Relaxed structures from a DFT study of interstitial H in amorphous In-Ga-Zn oxide (In:Ga:Zn = 2:3:1)

They can include metastable forms and reference structures, such as a clean host or a free molecule. Learned potentials proposed many of the starting structures, and made any amorphous part.

A periodic cell (Ga36HIn24O102Zn12, charge +1), relaxed in HSE06:
175
Lattice="13.1329 0 0 0 13.1329 0 0 0 13.1329" pbc="T T T"
O 3.967 2.095 0.34
Ga 5.096 9.145 0.294
O 12.509 9.097 0.444
Ga 9.944 1.893 0.494
O 9.548 3.722 0.468
Ga 3.936 12.112 0.504
O 0.434 0.079 0.602
In 7.443 3.641 0.636
O 10.304 11.643 0.598
O 6.878 8.797 0.734
Ga 12.788 1.683 0.823
O 11.842 5.345 0.84
Ga 7.077 13.105 0.856
O 3.625 5.134 1.028
In 7.479 6.836 1.023
In 8.344 10.336 0.988
Zn 2.678 6.813 1.127
O 8.187 1.452 1.218
O 9.61 7.047 1.216
In 12.562 7.281 1.202
O 2.041 10.701 1.256
O 4.904 10.804 1.325
O 0.759 3.041 1.357
O 3.781 8.383 1.618
O 11.175 1.059 1.674
Ga 10.049 5.181 1.666
O 3.284 13.079 1.933
Ga 4.299 1.513 2.033
O 5.962 3.213 2.034
O 7.469 11.806 2.126
Ga 11.043 12.309 2.128
O 0.993 6.293 2.228
O 8.218 5.069 2.265
O 5.852 0.563 2.445
Zn 13.062 4.497 2.447
O 5.923 6.551 2.418
In 1.277 12.409 2.37
Ga 2.853 9.732 2.553
O 9.363 9.881 2.742
O 12.514 11.336 2.712
In 4.6 4.656 2.791
Zn 9.87 8.074 2.966
O 3.516 2.741 3.162
O 11.089 4.94 3.248
O 11.869 8.088 3.209
In 5.638 11.561 3.186
In 7.115 2.009 3.285
Zn 4.806 7.894 3.332
O 1.395 8.889 3.42
O 9.866 12.485 3.572
O 0.908 0.866 3.712
Ga 12.806 9.749 3.737
Ga 1.631 7.075 3.793
O 4.14 10.022 3.824
Ga 1.861 2.392 3.89
O 3.38 6.475 3.905
O 0.986 3.953 4.042
In 7.286 6.074 3.998
O 8.917 2.248 4.117
Ga 8.815 10.921 4.136
O 1.885 11.637 4.324
Zn 11.851 6.554 4.444
O 8.838 7.355 4.411
Ga 10.096 0.913 4.516
O 5.665 4.814 4.53
O 6.985 10.545 4.531
O 4.703 12.483 4.843
O 11.423 2.218 4.854
In 10.159 3.903 4.899
O 6.118 2.241 5.121
O 0.564 6.483 5.127
O 5.784 7.697 5.062
Ga 3.423 11.205 5.312
Ga 1.38 -0.001 5.429
O 8.245 4.753 5.479
O 12.58 10.174 5.457
O 2.487 1.692 5.648
In 4.529 1.146 5.738
Ga 1.025 4.793 5.666
Ga 6.054 9.42 5.699
In 4.403 5.997 5.765
O 9.655 10.65 5.756
O 11.061 5.628 5.915
Ga 6.716 3.757 6.053
Zn 9.318 6.485 6.074
O 10.354 0.247 6.222
In 11.506 11.641 6.297
O 4.38 9.987 6.397
O 13.039 0.306 6.511
O 2.689 4.596 6.484
Ga 11.535 1.737 6.657
Zn 8.89 9.342 6.782
O 2.531 12.208 6.76
O 0.139 3.647 6.856
O 5.656 4.913 7.039
O 10.403 3.377 7.149
O 3.443 7.143 7.169
Zn 1.876 2.723 7.27
O 7.021 9.456 7.266
O 7.466 2.605 7.47
O 9.384 7.713 7.493
Ga 3.621 8.879 7.606
O 4.755 1.23 7.781
In 11.907 4.931 7.777
O 0.482 6.29 7.997
O 1.863 9.264 7.996
Zn 1.436 11.135 7.989
Ga 8.941 3.416 8.251
O 12.599 11.535 8.271
O 11.62 1.411 8.437
In 2.531 5.656 8.362
Ga 13.023 0.245 8.599
O 8.282 5.093 8.585
O 1.446 1.401 8.736
Ga 6.244 1.859 8.682
Ga 0.765 7.98 8.676
In 6.236 5.467 8.908
Ga 8.983 6.754 8.996
Ga 6.584 8.975 8.973
In 3.431 0.27 9.08
O 4.73 8.913 9.103
O 10.786 5.927 9.152
O 2.454 3.735 9.261
O 7.15 7.286 9.403
O 5.853 3.485 9.522
O 12.467 8.7 9.544
O 4.301 5.814 9.665
O 2.04 11.984 9.713
O 4.727 11.878 9.808
O 7.021 0.68 9.921
O 9.284 2.708 9.925
O 1.908 7.053 10
Zn 12.209 10.709 10
Ga 1.101 2.722 10.12
O 12.543 3.531 10.149
Ga 4.129 3.651 10.122
Ga 11.438 7.307 10.149
O 7.524 10.08 10.157
In 11.19 1.867 10.448
O 9.698 7.88 10.374
O 12.562 0.274 10.474
O 4.153 1.724 10.498
In 3.851 7.803 10.623
O 10.375 10.87 10.834
Ga 3.445 10.957 10.799
Ga 9.12 9.523 10.87
Ga 8.059 1.78 10.953
O 2.533 9.404 11.1
In 6.337 11.687 11.067
Ga 1.067 6.492 11.529
O 12.344 6.482 11.491
O 1.483 1.952 11.718
O 13.107 10.985 11.727
In 1.012 12.923 11.717
O 5.002 10.149 11.85
O 9.563 1.071 11.888
O 4.054 4.165 11.851
O 1.203 4.756 12.047
Zn 9.66 12.295 11.958
Ga 5.074 1.653 12.076
O 6.793 2.431 12.127
In 12.264 4.407 12.133
O 2.895 12.12 12.172
O 4.633 7.339 12.443
O 7.817 11.884 12.544
O 11.687 2.439 12.61
Ga 4.863 5.526 12.74
O 9.466 9.2 12.714
In 1.239 9.656 12.729
Zn 11.467 10.428 12.786
O 5.515 13.089 12.82
O 6.683 5.392 12.88
O 1.461 7.535 12.957
In 2.393 3.386 13.084
H 9.601 8.29 13.068

A periodic cell (Ga36HIn24O102Zn12, charge +1), relaxed in r2SCAN:
175
Lattice="13.1329 0 0 0 13.1329 0 0 0 13.1329" pbc="T T T"
Ga 4.968 9.115 0.184
O 3.828 1.897 0.328
O 9.613 3.746 0.28
Ga 10.008 1.89 0.437
In 7.473 3.695 0.534
In 7.572 7.168 0.53
O 12.52 9.11 0.528
Ga 3.935 12.44 0.498
O 0.532 0.034 0.642
O 10.269 11.529 0.632
Ga 7.122 0.081 0.765
Ga 12.847 1.624 0.873
O 11.832 5.317 0.878
O 3.641 5.147 0.971
In 8.346 10.317 0.96
H 5.816 11.089 1.1
O 8.266 1.497 1.182
Zn 2.691 6.809 1.186
In 12.6 7.247 1.199
O 6.523 8.888 1.227
O 4.85 10.925 1.174
O 0.811 2.988 1.449
O 2.066 10.66 1.406
O 11.194 0.981 1.646
O 9.322 6.697 1.603
O 3.81 8.402 1.637
Ga 10.056 4.958 1.727
O 5.821 3.232 1.845
O 7.214 11.745 1.891
Ga 4.436 1.677 2.063
O 6.195 6.359 2.117
O 3.44 13.115 2.13
O 1.017 6.255 2.237
Ga 11.049 12.252 2.151
O 5.992 0.718 2.484
O 8.34 4.251 2.512
Zn 13.043 4.474 2.473
In 1.336 12.377 2.452
Ga 2.905 9.681 2.7
O 9.281 9.82 2.746
In 4.596 4.736 2.803
Zn 5.462 8.043 2.829
O 12.519 11.298 2.781
Zn 9.871 8.037 3.027
In 7.276 2.312 3.196
O 3.532 2.792 3.232
O 11.871 8.04 3.225
O 11.132 4.829 3.285
In 5.586 11.886 3.307
O 1.453 8.823 3.529
O 9.798 12.434 3.541
O 0.861 0.865 3.7
In 7.59 5.89 3.66
Ga 1.814 2.399 3.812
O 3.401 6.312 3.844
Ga 1.682 6.976 3.829
Ga 12.829 9.682 3.781
O 4.179 10.341 3.818
O 0.938 3.945 4.057
Ga 8.823 10.882 4.168
O 8.898 2.12 4.365
O 5.839 4.975 4.433
Zn 11.857 6.524 4.49
O 8.824 7.33 4.469
O 6.982 10.769 4.538
O 1.851 11.687 4.477
Ga 10.089 0.793 4.599
O 5.732 7.948 4.739
O 11.463 2.085 4.867
In 10.205 3.794 4.939
O 6.116 2.439 5.001
O 4.693 12.679 5.016
O 0.578 6.444 5.16
Ga 3.436 11.361 5.412
Ga 1.357 0.074 5.485
O 8.325 4.739 5.468
O 12.621 10.059 5.519
O 2.404 1.724 5.635
In 4.636 6.288 5.591
Ga 6 9.562 5.577
In 4.492 1.451 5.66
Ga 1.002 4.735 5.704
O 9.693 10.528 5.738
O 11.076 5.584 5.939
Ga 6.74 3.872 6.015
Zn 9.28 6.387 6.115
O 10.383 0.129 6.29
In 11.532 11.532 6.348
O 4.363 10.065 6.406
O 2.637 4.471 6.544
O 13.038 0.268 6.588
Ga 11.573 1.691 6.687
Zn 8.868 9.196 6.69
O 0.063 3.56 6.862
O 2.536 12.284 6.935
O 5.673 5.067 6.969
O 3.479 7.163 7.061
O 6.987 9.322 7.127
O 10.404 3.32 7.162
Zn 1.841 2.718 7.308
O 7.423 2.646 7.431
O 9.445 7.651 7.503
Ga 3.616 8.896 7.569
O 4.708 1.345 7.726
In 11.903 4.893 7.82
O 0.503 6.253 7.997
O 1.868 9.248 8.028
Zn 1.421 11.111 8.065
Ga 8.92 3.396 8.229
In 2.594 5.653 8.292
O 12.581 11.473 8.338
O 11.597 1.363 8.472
O 8.292 5.096 8.549
Ga 6.21 1.885 8.644
Ga 13.004 0.201 8.652
Ga 0.765 7.941 8.679
O 1.414 1.404 8.772
In 3.395 0.23 8.932
In 6.246 5.493 8.888
Ga 6.599 8.983 8.887
Ga 9.011 6.734 9.022
O 4.741 8.907 9.053
O 10.805 5.877 9.23
O 2.434 3.781 9.334
O 7.167 7.312 9.418
O 5.852 3.512 9.493
O 12.483 8.668 9.568
O 4.306 5.805 9.685
O 4.707 11.884 9.765
O 2.025 11.976 9.786
O 7.017 0.668 9.857
O 9.269 2.709 9.913
O 1.929 7.05 10.004
O 7.565 10.141 9.994
Ga 1.103 2.737 10.15
Ga 4.127 3.643 10.11
Zn 12.203 10.623 10.059
O 12.53 3.538 10.164
Ga 11.446 7.292 10.202
O 4.148 1.706 10.437
O 9.71 7.85 10.393
O 12.515 0.211 10.522
In 11.187 1.859 10.457
In 3.883 7.799 10.588
Ga 3.483 10.969 10.828
Ga 8.07 1.738 10.916
In 6.399 11.752 10.928
Ga 8.965 9.405 10.977
O 10.383 10.645 11.063
O 2.612 9.396 11.199
Ga 1.104 6.496 11.549
O 12.372 6.507 11.565
O 1.465 1.952 11.747
In 1.032 12.918 11.705
O 9.602 1.029 11.846
O 5.115 10.116 11.765
O 0.018 10.956 11.755
O 4.242 4.008 11.906
Zn 9.703 12.247 11.947
Ga 5.037 1.773 12.042
O 6.819 2.409 12.1
O 1.221 4.753 12.077
In 12.242 4.406 12.15
O 2.88 12.062 12.247
O 4.718 7.327 12.418
O 7.834 11.981 12.448
O 11.753 2.395 12.65
O 6.809 5.449 12.694
O 8.598 8.836 12.685
O 5.528 0.046 12.787
Ga 4.952 5.496 12.751
In 1.297 9.681 12.826
Zn 11.541 10.432 12.802
O 1.489 7.538 12.996
In 2.401 3.382 13.119

A periodic cell (Ga36HIn24O102Zn12, charge +1), relaxed in HSE06:
175
Lattice="13.1329 0 0 0 13.1329 0 0 0 13.1329" pbc="T T T"
Ga 4.97 9.111 0.176
O 3.861 1.948 0.328
O 9.601 3.73 0.296
Ga 9.997 1.882 0.437
In 7.473 3.694 0.545
In 7.584 7.164 0.541
O 12.514 9.074 0.485
Ga 3.942 12.424 0.495
O 0.531 0.042 0.641
O 10.262 11.512 0.643
Ga 7.114 0.072 0.768
Ga 12.836 1.624 0.859
O 11.835 5.328 0.869
O 3.663 5.159 0.984
In 8.336 10.311 0.97
H 5.804 11.077 1.129
O 8.255 1.481 1.179
Zn 2.69 6.809 1.178
In 12.603 7.243 1.211
O 6.524 8.879 1.208
O 4.838 10.912 1.167
O 0.788 3.004 1.399
O 2.046 10.655 1.399
O 11.188 0.968 1.631
O 9.34 6.691 1.571
O 3.813 8.405 1.637
Ga 10.063 4.955 1.718
O 5.842 3.233 1.867
O 7.18 11.729 1.878
Ga 4.437 1.673 2.059
O 6.217 6.367 2.126
O 3.426 13.13 2.098
O 1.018 6.269 2.245
Ga 11.045 12.25 2.152
In 1.336 12.386 2.443
O 5.984 0.714 2.504
O 8.351 4.244 2.512
Zn 13.062 4.463 2.47
Ga 2.91 9.692 2.686
In 4.594 4.729 2.81
Zn 5.47 8.041 2.825
O 9.254 9.819 2.758
O 12.52 11.296 2.761
Zn 9.868 8.034 3.002
In 7.261 2.307 3.208
O 3.533 2.8 3.207
O 11.873 8.048 3.215
O 11.137 4.809 3.275
In 5.603 11.888 3.327
O 1.464 8.832 3.531
O 9.808 12.425 3.556
O 0.889 0.868 3.704
In 7.59 5.855 3.651
Ga 1.85 2.39 3.846
Ga 1.694 6.988 3.832
Ga 12.838 9.691 3.775
O 4.181 10.362 3.801
O 3.404 6.309 3.858
O 0.96 3.929 4.055
Ga 8.836 10.876 4.191
O 8.881 2.108 4.36
O 5.833 4.982 4.428
O 8.822 7.293 4.42
Zn 11.87 6.506 4.461
O 1.854 11.693 4.458
Ga 10.07 0.787 4.615
O 6.992 10.783 4.559
O 5.73 7.975 4.744
O 11.433 2.082 4.879
In 10.194 3.79 4.931
O 6.096 2.449 5.016
O 4.698 12.669 5.022
O 0.583 6.431 5.144
Ga 3.429 11.358 5.401
Ga 1.363 0.067 5.486
O 8.325 4.726 5.466
O 12.608 10.087 5.501
O 2.436 1.713 5.641
In 4.66 6.314 5.583
Ga 5.996 9.58 5.59
In 4.517 1.417 5.702
Ga 1.019 4.731 5.692
O 9.696 10.537 5.766
O 11.06 5.587 5.912
Ga 6.743 3.874 6.024
Zn 9.277 6.409 6.081
O 10.384 0.123 6.298
O 4.342 10.051 6.39
In 11.539 11.54 6.361
O 13.041 0.276 6.585
O 2.63 4.46 6.561
Ga 11.557 1.689 6.693
O 0.059 3.582 6.85
Zn 8.851 9.248 6.758
O 2.529 12.277 6.914
O 5.703 5.103 6.953
O 3.484 7.155 7.051
O 10.402 3.328 7.162
O 6.966 9.368 7.152
Zn 1.827 2.719 7.306
O 7.423 2.655 7.446
O 9.396 7.652 7.489
Ga 3.607 8.885 7.563
O 4.724 1.311 7.75
In 11.899 4.925 7.767
O 0.512 6.262 7.988
O 1.865 9.241 8.027
Zn 1.435 11.112 8.064
Ga 8.926 3.401 8.239
In 2.589 5.653 8.285
O 12.589 11.485 8.34
O 11.605 1.369 8.476
O 8.282 5.084 8.598
Ga 13.011 0.212 8.65
Ga 6.216 1.889 8.659
Ga 0.762 7.94 8.68
O 1.426 1.405 8.771
In 6.236 5.494 8.881
Ga 6.579 8.98 8.901
In 3.407 0.238 8.971
Ga 9 6.731 9.011
O 4.723 8.903 9.054
O 10.81 5.894 9.176
O 2.426 3.79 9.346
O 7.152 7.308 9.4
O 5.823 3.523 9.472
O 12.474 8.656 9.564
O 4.296 5.822 9.659
O 4.715 11.893 9.789
O 2.045 11.978 9.781
O 7.022 0.68 9.869
O 9.282 2.692 9.912
O 1.919 7.054 10.007
O 7.563 10.124 10.007
Ga 4.116 3.654 10.117
Zn 12.2 10.615 10.057
Ga 1.108 2.729 10.154
O 12.541 3.516 10.202
Ga 11.439 7.275 10.191
O 9.703 7.835 10.388
O 12.539 0.23 10.519
O 4.155 1.719 10.45
In 11.196 1.861 10.46
In 3.863 7.794 10.582
Ga 3.487 10.971 10.841
Ga 8.081 1.739 10.924
In 6.403 11.73 10.932
Ga 8.967 9.388 10.985
O 10.376 10.636 11.064
O 2.622 9.4 11.219
Ga 1.094 6.492 11.546
O 12.37 6.471 11.531
O 1.483 1.945 11.746
In 1.031 12.915 11.714
O 9.606 1.02 11.846
O 5.116 10.126 11.769
O 0.019 10.957 11.757
O 4.226 4.051 11.897
Ga 5.053 1.772 12.044
Zn 9.688 12.235 11.961
O 6.826 2.425 12.097
O 1.231 4.759 12.092
In 12.273 4.39 12.169
O 2.883 12.08 12.241
O 4.709 7.334 12.401
O 7.819 11.977 12.45
O 11.738 2.397 12.65
O 6.808 5.453 12.724
O 8.599 8.84 12.695
O 5.526 0.058 12.805
Ga 4.955 5.51 12.758
In 1.285 9.67 12.823
Zn 11.536 10.423 12.802
O 1.485 7.534 12.988
In 2.405 3.379 13.108

A periodic cell (Ga36HIn24O102Zn12, charge +1), relaxed in r2SCAN:
175
Lattice="13.1329 0 0 0 13.1329 0 0 0 13.1329" pbc="T T T"
O 3.924 2.038 0.322
O 6.715 9.031 0.255
Ga 4.834 9.193 0.254
O 9.567 3.724 0.369
O 12.525 8.919 0.356
Ga 9.961 1.889 0.477
Ga 3.959 12.143 0.475
O 0.422 0.04 0.638
In 7.445 3.739 0.629
O 10.37 11.604 0.606
In 7.916 7.248 0.654
Ga 7.095 0.012 0.857
Ga 12.826 1.674 0.863
O 11.851 5.173 0.897
In 8.495 10.441 0.945
O 3.708 5.212 1.065
O 8.218 1.485 1.229
Zn 2.593 6.785 1.19
In 12.136 7.227 1.328
O 2.034 10.627 1.28
O 4.84 10.795 1.337
O 0.855 2.984 1.432
O 9.812 6.845 1.585
O 11.185 1.057 1.69
O 3.812 8.34 1.681
Ga 10.079 4.944 1.804
O 5.856 3.236 1.947
Ga 4.344 1.504 2.02
O 3.327 13.056 1.962
O 7.454 11.789 2.08
Ga 11.108 12.314 2.147
O 0.88 6.375 2.167
O 6.673 7.23 2.329
Zn 13.105 4.509 2.434
In 1.309 12.363 2.387
O 5.918 0.614 2.451
O 8.327 4.595 2.507
Ga 2.885 9.724 2.619
O 12.533 11.28 2.738
O 9.279 9.801 2.753
In 4.407 4.522 2.884
In 7.187 2.195 3.216
O 3.492 2.631 3.226
Zn 5.051 7.894 3.198
In 5.619 11.631 3.188
O 11.182 4.855 3.347
Zn 9.837 8.081 3.262
O 11.842 8.102 3.357
O 1.43 8.892 3.498
O 9.867 12.432 3.55
O 0.814 0.821 3.706
Ga 1.758 2.348 3.846
O 3.375 6.418 3.792
Ga 1.615 7.056 3.756
Ga 12.854 9.737 3.833
In 7.492 6.066 3.852
O 4.152 10.123 3.869
O 1.041 3.987 4.014
Ga 8.788 10.907 4.13
O 8.893 2.161 4.274
O 5.724 5.04 4.331
O 1.875 11.648 4.377
Ga 10.075 0.816 4.566
Zn 11.84 6.539 4.578
O 6.964 10.627 4.554
O 8.839 7.425 4.741
O 11.445 2.091 4.884
In 10.207 3.809 4.947
O 4.69 12.576 4.859
O 6.05 2.421 5.012
O 5.692 7.8 5.026
O 0.587 6.478 5.128
Ga 3.442 11.274 5.356
O 8.279 4.716 5.47
Ga 1.335 13.126 5.463
O 2.404 1.687 5.633
O 12.675 10.155 5.562
In 4.491 1.285 5.66
Ga 1.036 4.786 5.674
In 4.456 6.107 5.68
Ga 6.031 9.482 5.708
O 9.679 10.499 5.689
O 11.075 5.55 6.001
Ga 6.771 3.762 6.065
O 10.308 0.141 6.276
Zn 9.269 6.263 6.294
In 11.457 11.532 6.372
O 2.721 4.573 6.453
Zn 8.892 9.036 6.523
O 4.402 10.085 6.472
O 13.011 0.248 6.572
Ga 11.516 1.628 6.694
O 0.153 3.62 6.847
O 2.519 12.245 6.828
O 5.667 4.944 6.947
O 3.449 7.164 7.13
O 10.41 3.287 7.173
O 7.074 9.339 7.231
Zn 1.871 2.714 7.267
O 7.446 2.577 7.463
O 9.518 7.643 7.572
Ga 3.638 8.896 7.609
O 4.72 1.323 7.729
In 11.933 4.847 7.872
O 0.474 6.265 7.955
O 1.864 9.252 7.99
Zn 1.406 11.109 7.992
Ga 8.932 3.374 8.25
In 2.549 5.647 8.309
O 12.567 11.47 8.334
O 8.316 5.104 8.431
O 11.592 1.335 8.48
Ga 13.02 0.186 8.658
O 1.413 1.418 8.742
Ga 6.192 1.884 8.699
Ga 0.761 7.952 8.654
In 6.249 5.499 8.832
In 3.388 0.301 8.99
Ga 6.634 8.947 8.966
Ga 9.032 6.717 9.062
O 4.771 8.873 9.094
O 2.473 3.754 9.288
O 10.808 5.825 9.289
O 5.902 3.537 9.522
O 7.196 7.255 9.453
O 4.309 5.794 9.636
O 12.482 8.654 9.574
O 4.703 11.928 9.749
O 1.981 12.035 9.706
O 6.996 0.694 9.938
O 9.269 2.735 9.948
O 1.891 7.006 9.961
Ga 1.123 2.741 10.125
O 12.543 3.536 10.115
Ga 4.17 3.751 10.146
Zn 12.226 10.626 10.057
Ga 11.463 7.271 10.217
O 7.49 10.011 10.268
O 9.723 7.814 10.447
O 12.516 0.217 10.526
O 4.184 1.782 10.459
In 11.187 1.855 10.466
In 3.784 7.815 10.612
Ga 3.41 11.016 10.751
Ga 8.054 1.789 10.971
Ga 9.085 9.407 11.042
O 2.486 9.458 10.974
O 10.41 10.715 11.007
In 6.33 11.762 11.025
Ga 1.098 6.477 11.548
O 12.374 6.488 11.594
O 1.473 1.955 11.726
In 0.999 12.918 11.74
O 4.902 10.248 11.829
O 0 10.952 11.771
O 9.577 1.051 11.878
O 4.192 4.213 11.915
Zn 9.721 12.277 11.921
O 1.214 4.728 12.046
Ga 5.077 1.696 12.057
O 6.802 2.474 12.143
In 12.247 4.393 12.125
O 2.885 12.149 12.171
O 4.71 7.418 12.391
H 6.834 9.208 12.439
O 7.853 11.963 12.504
O 11.728 2.402 12.626
In 1.272 9.586 12.718
Ga 4.968 5.632 12.802
O 1.831 7.558 12.777
O 9.134 8.896 12.831
Zn 11.535 10.359 12.828
O 5.527 13.118 12.809
O 6.825 5.59 12.968
In 2.427 3.393 13.067

A periodic cell (Ga36HIn24O102Zn12, charge +1), relaxed in HSE06:
175
Lattice="13.1329 0 0 0 13.1329 0 0 0 13.1329" pbc="T T T"
O 3.967 2.089 0.336
O 12.512 8.895 0.314
O 6.698 9.027 0.3
Ga 4.826 9.197 0.262
O 9.574 3.709 0.378
Ga 9.951 1.878 0.477
Ga 3.966 12.149 0.457
O 0.417 0.044 0.627
In 7.463 3.743 0.647
O 10.362 11.585 0.617
In 7.899 7.237 0.664
Ga 7.09 0.008 0.861
Ga 12.812 1.668 0.854
O 11.862 5.194 0.887
In 8.494 10.439 0.963
O 3.748 5.236 1.087
O 8.212 1.469 1.231
Zn 2.601 6.783 1.177
In 12.168 7.228 1.326
O 2.007 10.613 1.27
O 0.835 2.991 1.383
O 4.81 10.805 1.351
O 9.812 6.848 1.539
O 11.176 1.039 1.677
O 3.803 8.349 1.677
Ga 10.097 4.957 1.785
O 3.295 13.073 1.913
Ga 4.326 1.489 2.021
O 5.899 3.245 1.974
O 7.431 11.779 2.07
O 0.894 6.376 2.175
Ga 11.086 12.308 2.158
O 6.644 7.184 2.319
Zn 13.126 4.498 2.429
In 1.299 12.364 2.362
O 5.897 0.603 2.458
O 8.357 4.603 2.486
Ga 2.881 9.735 2.609
O 12.523 11.282 2.723
O 9.274 9.82 2.772
In 4.429 4.514 2.881
In 7.156 2.154 3.237
O 3.492 2.646 3.197
Zn 5.047 7.879 3.205
Zn 9.848 8.083 3.205
In 5.624 11.613 3.192
O 11.188 4.84 3.334
O 11.854 8.105 3.33
O 1.435 8.891 3.497
O 9.861 12.432 3.573
O 0.846 0.82 3.702
In 7.496 6.018 3.814
O 3.386 6.425 3.814
Ga 1.63 7.06 3.761
Ga 12.864 9.745 3.818
Ga 1.798 2.336 3.882
O 4.156 10.113 3.857
O 1.053 3.962 4.016
Ga 8.798 10.898 4.169
O 8.864 2.152 4.272
O 5.722 5.039 4.335
O 1.875 11.629 4.315
Zn 11.852 6.515 4.534
Ga 10.049 0.821 4.587
O 8.851 7.352 4.627
O 6.971 10.636 4.575
O 4.684 12.558 4.848
O 11.408 2.102 4.887
In 10.184 3.818 4.937
O 6.029 2.405 5.041
O 5.694 7.817 5.042
O 0.591 6.459 5.111
Ga 3.428 11.25 5.325
Ga 1.338 13.1 5.436
O 8.276 4.705 5.477
O 12.648 10.179 5.534
O 2.439 1.667 5.635
In 4.514 1.228 5.716
Ga 1.052 4.777 5.662
In 4.484 6.126 5.683
Ga 6.027 9.493 5.722
O 9.68 10.545 5.745
O 11.057 5.562 5.971
Ga 6.77 3.758 6.069
Zn 9.272 6.332 6.221
O 10.316 0.153 6.289
In 11.485 11.567 6.376
O 2.712 4.557 6.47
O 4.38 10.065 6.458
O 13.017 0.255 6.552
Ga 11.514 1.647 6.693
Zn 8.889 9.19 6.712
O 0.146 3.632 6.838
O 2.49 12.201 6.755
O 5.681 4.959 6.942
O 3.453 7.151 7.13
O 10.411 3.304 7.171
Zn 1.863 2.708 7.254
O 7.038 9.409 7.274
O 7.449 2.586 7.476
O 9.458 7.658 7.557
Ga 3.628 8.884 7.605
O 4.731 1.284 7.771
In 11.924 4.885 7.812
O 0.482 6.269 7.948
O 1.861 9.243 7.996
Zn 1.43 11.112 7.985
Ga 8.941 3.383 8.256
In 2.543 5.641 8.303
O 12.582 11.488 8.33
O 11.622 1.356 8.474
O 8.3 5.09 8.495
Ga 13.037 0.2 8.649
O 1.436 1.42 8.742
Ga 6.206 1.891 8.71
Ga 0.758 7.947 8.655
In 6.241 5.493 8.832
Ga 9.016 6.715 9.049
Ga 6.6 8.952 8.993
In 3.416 0.341 9.099
O 4.742 8.874 9.106
O 10.81 5.851 9.226
O 2.468 3.767 9.311
O 7.174 7.258 9.427
O 5.875 3.541 9.512
O 4.303 5.799 9.624
O 12.472 8.642 9.566
O 2.019 12.035 9.69
O 4.72 11.938 9.785
O 9.289 2.713 9.94
O 7.001 0.712 9.953
O 1.886 7.002 9.96
Zn 12.218 10.619 10.045
Ga 1.123 2.739 10.125
O 12.551 3.517 10.154
Ga 4.161 3.777 10.16
Ga 11.454 7.257 10.205
O 7.484 10.008 10.276
O 9.715 7.808 10.434
O 12.54 0.231 10.513
O 4.189 1.806 10.502
In 11.201 1.854 10.462
In 3.771 7.796 10.609
Ga 3.419 11.01 10.762
Ga 8.073 1.794 10.977
Ga 9.076 9.394 11.047
O 2.508 9.451 11.003
O 10.401 10.701 11.009
In 6.335 11.753 11.045
Ga 1.09 6.462 11.539
O 12.373 6.447 11.551
O 1.494 1.938 11.713
In 0.994 12.91 11.743
O 0.006 10.947 11.759
O 9.585 1.041 11.877
O 4.179 4.244 11.921
O 4.908 10.276 11.86
Zn 9.705 12.263 11.933
Ga 5.111 1.721 12.077
O 6.828 2.495 12.147
In 12.272 4.374 12.143
O 1.223 4.725 12.064
O 2.882 12.158 12.161
O 4.7 7.423 12.383
H 6.841 9.211 12.494
O 7.843 11.954 12.512
O 11.721 2.398 12.624
In 1.262 9.573 12.712
O 5.532 0.002 12.818
Ga 4.978 5.644 12.815
O 1.8 7.545 12.776
O 9.081 8.898 12.832
Zn 11.542 10.366 12.82
In 2.425 3.367 13.048
O 6.832 5.586 12.973
